Relaxed structures from a DFT study of a free-standing 0.87 nm diameter [0001] nanowire of WC (P-6m2); 16 atoms per repeat

They can include metastable forms, forms that only their symmetry keeps from distorting, and reference structures, such as a clean host or a free molecule. Many lattices were held, and may come from another functional.

A wire (8 C and 8 W atoms), relaxed in PBEsol:
16
Lattice="2.8405 0 0 0 19.4 0 0 -9.7 16.8009" pbc="T F F"
W 0 2.68 5.587
W 0 5.604 5.61
C 1.42 4.126 6.271
C 1.42 1.401 6.409
C 1.42 6.823 6.391
W 0 1.329 7.928
W 0 4.125 7.982
W 0 7.042 7.999
C 1.42 2.644 8.838
C 1.42 5.578 8.821
C 1.42 8.346 8.924
W 0 2.811 10.448
W 0 8.345 10.418
W 0 5.599 10.5
C 1.42 4.097 11.114
C 1.42 7.051 11.166

A wire (8 C and 8 W atoms), relaxed in r2SCAN:
16
Lattice="2.8405 0 0 0 19.4 0 0 -9.7 16.8009" pbc="T F F"
W 0 2.656 5.568
W 0 5.623 5.608
C 1.42 4.118 6.229
C 1.42 1.379 6.397
C 1.42 6.843 6.384
W 0 1.3 7.916
W 0 4.114 7.975
W 0 7.058 8.005
C 1.42 5.577 8.82
C 1.42 2.603 8.852
C 1.42 8.373 8.926
W 0 8.359 10.427
W 0 2.818 10.465
W 0 5.611 10.51
C 1.42 4.1 11.135
C 1.42 7.067 11.189

A wire (8 C and 8 W atoms, net moment 0.6 μB), relaxed in r2SCAN:
16
Lattice="2.8405 0 0 0 19.4 0 0 -9.7 16.8009" pbc="T F F"
W 0 2.662 5.57
W 0 5.618 5.598
C 1.42 4.121 6.248
C 1.42 1.377 6.396
C 1.42 6.841 6.378
W 0 1.305 7.921
W 0 4.112 7.974
W 0 7.058 7.999
C 1.42 2.621 8.846
C 1.42 5.58 8.822
C 1.42 8.37 8.924
W 0 8.363 10.428
W 0 2.807 10.466
W 0 5.607 10.513
C 1.42 4.094 11.136
C 1.42 7.063 11.187
